Relaxed crystal structures

YZrN2 (I41/amd), relaxed in r2SCAN:
{"group": "I4_1/amd", "origin": 1, "cell": {"a": 4.724, "c": 9.444}, "sites": [["Zr", "4a", 0, 0, 0], ["Y", "4b", 0, 0, 0.5], ["N", "8e", 0, 0, 0.2428]]}

ZrRu2Zn (Fm-3m), relaxed in r2SCAN:
{"group": "Fm-3m", "cell": {"a": 6.251}, "sites": [["Zr", "4a", 0, 0, 0], ["Zn", "4b", 0.5, 0.5, 0.5], ["Ru", "8c", 0.25, 0.25, 0.25]]}

Os2ZrAl (Fm-3m), relaxed in PBE:
{"group": "Fm-3m", "cell": {"a": 6.326}, "sites": [["Zr", "4a", 0, 0, 0], ["Al", "4b", 0.5, 0.5, 0.5], ["Os", "8c", 0.25, 0.25, 0.25]]}

Cu2ZrAl (Fm-3m), relaxed in PBE:
{"group": "Fm-3m", "cell": {"a": 6.25}, "sites": [["Zr", "4a", 0, 0, 0], ["Al", "4b", 0.5, 0.5, 0.5], ["Cu", "8c", 0.25, 0.25, 0.25]]}

InZrN2 (R-3m), relaxed in PBE:
{"group": "R-3m", "cell": {"a": 3.299, "c": 17.508}, "sites": [["Zr", "3a", 0, 0, 0], ["In", "3b", 0, 0, 0.5], ["N", "6c", 0, 0, 0.2652]]}

ZrAu2Zn (Fm-3m), relaxed in PBE:
{"group": "Fm-3m", "cell": {"a": 6.626}, "sites": [["Zr", "4a", 0, 0, 0], ["Zn", "4b", 0.5, 0.5, 0.5], ["Au", "8c", 0.25, 0.25, 0.25]]}

ZrCu2Be (Fm-3m), relaxed in PBE:
{"group": "Fm-3m", "cell": {"a": 6.066}, "sites": [["Zr", "4a", 0, 0, 0], ["Be", "4b", 0.5, 0.5, 0.5], ["Cu", "8c", 0.25, 0.25, 0.25]]}

ZrCu2Hg (Fm-3m), relaxed in r2SCAN:
{"group": "Fm-3m", "cell": {"a": 6.345}, "sites": [["Zr", "4a", 0, 0, 0], ["Hg", "4b", 0.5, 0.5, 0.5], ["Cu", "8c", 0.25, 0.25, 0.25]]}
